Relaxed structures: P6222 NbSi2(0001) on Fm-3m CoSi2(111)

4 cells of NbSi2(0001) on 7 of CoSi2(111), with [11-20] along [2-31]; the film is strained by +3.8% and +3.8% in the plane and −1.4% along its normal. The learned potential PET-MAD placed the film on the substrate, for up to three pairs of terminations. DFT then relaxed up to 6 Å on each side of the interface, with the rest of the substrate held and the rest of the film rigid, and the same atoms of each slab alone.

The strained slab of P6222 NbSi2(0001) alone (24 Nb and 48 Si atoms), relaxed in r2SCAN+rVV10:
72
Lattice="-1.8766 9.7513 0 -7.5065 -6.5009 0 0 0 24" pbc="T T F"
Si -5.705 -2.143 6.552
Si -4.549 0.413 6.553
Si -1.948 1.107 6.553
Si -6.199 2.208 6.564
Si -0.796 3.664 6.554
Si -2.446 5.459 6.565
Si -5.93 5.816 6.566
Si -2.175 9.063 6.567
Nb -6.561 -4.806 6.698
Nb -2.807 -1.556 6.698
Nb -7.445 -0.172 6.698
Nb -3.691 3.077 6.698
Nb -7.941 2.385 8.7
Si -5.203 3.035 8.728
Si -6.926 4.986 8.729
Nb -4.187 5.636 8.7
Si -1.449 6.285 8.729
Si -3.173 8.237 8.73
Nb -7.002 -2.49 8.829
Si -4.246 -1.885 8.761
Si -6.006 0.155 8.762
Nb -3.249 0.76 8.829
Si -0.493 1.365 8.762
Si -2.252 3.405 8.762
Si -7.556 -3.887 10.935
Nb -4.668 -3.309 10.915
Si -6.448 -1.094 10.936
Si -3.802 -0.637 10.935
Nb -0.915 -0.059 10.915
Si -8.475 1.027 10.907
Nb -5.583 1.579 10.915
Si -2.695 2.156 10.936
Si -7.406 3.743 10.908
Si -4.722 4.277 10.907
Nb -1.83 4.83 10.915
Si -3.653 6.993 10.908
Nb -6.532 -4.928 13.087
Si -5.578 -2.159 13.089
Nb -2.779 -1.677 13.087
Nb -7.471 -0.052 13.087
Si -4.674 0.427 13.086
Si -1.825 1.091 13.089
Si -6.517 2.716 13.089
Nb -3.718 3.198 13.087
Si -0.921 3.677 13.086
Si -5.612 5.303 13.086
Si -2.763 5.967 13.089
Si -1.859 8.553 13.086
Nb -7.004 -2.487 15.248
Si -4.235 -1.902 15.229
Si -6.022 0.173 15.229
Nb -3.251 0.763 15.248
Si -0.482 1.349 15.229
Nb -7.942 2.388 15.248
Si -5.174 2.974 15.229
Si -2.268 3.423 15.229
Si -6.96 5.048 15.229
Nb -4.189 5.638 15.248
Si -1.42 6.224 15.229
Si -3.207 8.299 15.229
Nb -4.662 -3.303 17.288
Nb -0.909 -0.052 17.288
Nb -5.601 1.573 17.288
Nb -1.847 4.823 17.288
Si -7.48 -3.959 17.375
Si -6.539 -1.011 17.378
Si -3.727 -0.708 17.375
Si -8.418 0.917 17.375
Si -2.785 2.239 17.378
Si -7.477 3.864 17.378
Si -4.665 4.167 17.375
Si -3.724 7.115 17.378
